Relaxed crystal structures

Ba3VO5 (I4/mcm), relaxed in r2SCAN:
{"group": "I4/mcm", "cell": {"a": 7.27, "c": 11.877}, "sites": [["Ba", "4a", 0, 0, 0.25], ["Ba", "8h", 0.1796, 0.6796, 0], ["V", "4b", 0, 0.5, 0.25], ["O", "4c", 0, 0, 0], ["O", "16l", 0.1357, 0.6357, 0.3439]]}

Na2BaRuO5 (I4/mcm), relaxed in r2SCAN:
{"group": "I4/mcm", "cell": {"a": 7.119, "c": 11.091}, "sites": [["Ba", "4a", 0, 0, 0.25], ["Na", "8h", 0.211, 0.711, 0], ["Ru", "4b", 0, 0.5, 0.25], ["O", "4c", 0, 0, 0], ["O", "16l", 0.1433, 0.6433, 0.3433]]}

BaSr2CoO5 (I4/mcm), relaxed in r2SCAN:
{"group": "I4/mcm", "cell": {"a": 6.989, "c": 11.307}, "sites": [["Ba", "4a", 0, 0, 0.25], ["Sr", "8h", 0.1767, 0.6767, 0], ["Co", "4b", 0, 0.5, 0.25], ["O", "4c", 0, 0, 0], ["O", "16l", 0.1398, 0.6398, 0.3506]]}

BaCd2CoO5 (I4/mcm), relaxed in r2SCAN:
{"group": "I4/mcm", "cell": {"a": 6.643, "c": 11.087}, "sites": [["Ba", "4a", 0, 0, 0.25], ["Cd", "8h", 0.1827, 0.6827, 0], ["Co", "4b", 0, 0.5, 0.25], ["O", "4c", 0, 0, 0], ["O", "16l", 0.1437, 0.6437, 0.3553]]}

BaHg2CoO5 (I4/mcm), relaxed in r2SCAN:
{"group": "I4/mcm", "cell": {"a": 6.721, "c": 11.366}, "sites": [["Ba", "4a", 0, 0, 0.25], ["Hg", "8h", 0.1846, 0.6846, 0], ["Co", "4b", 0, 0.5, 0.25], ["O", "4c", 0, 0, 0], ["O", "16l", 0.1449, 0.6449, 0.3485]]}

BaPb2CoO5 (I4/mcm), relaxed in r2SCAN:
{"group": "I4/mcm", "cell": {"a": 6.98, "c": 11.606}, "sites": [["Ba", "4a", 0, 0, 0.25], ["Pb", "8h", 0.196, 0.696, 0], ["Co", "4b", 0, 0.5, 0.25], ["O", "4c", 0, 0, 0], ["O", "16l", 0.1443, 0.6443, 0.344]]}

Ba3FeO5 (I4/mcm), relaxed in r2SCAN:
{"group": "I4/mcm", "cell": {"a": 7.255, "c": 11.795}, "sites": [["Ba", "4a", 0, 0, 0.25], ["Ba", "8h", 0.1766, 0.6766, 0], ["Fe", "4b", 0, 0.5, 0.25], ["O", "4c", 0, 0, 0], ["O", "16l", 0.1345, 0.6345, 0.3459]]}

Ba3FeAuO4 (I4/mcm), relaxed in r2SCAN:
{"group": "I4/mcm", "cell": {"a": 7.719, "c": 12.033}, "sites": [["Ba", "4a", 0, 0, 0.25], ["Ba", "8h", 0.1499, 0.6499, 0], ["Fe", "4b", 0, 0.5, 0.25], ["Au", "4c", 0, 0, 0], ["O", "16l", 0.1338, 0.6338, 0.3532]]}

BaMnIn2O5 (I4/mcm), relaxed in r2SCAN:
{"group": "I4/mcm", "cell": {"a": 6.416, "c": 11.445}, "sites": [["Ba", "4a", 0, 0, 0.25], ["In", "8h", 0.1736, 0.6736, 0], ["Mn", "4b", 0, 0.5, 0.25], ["O", "4c", 0, 0, 0], ["O", "16l", 0.1458, 0.6458, 0.3768]]}
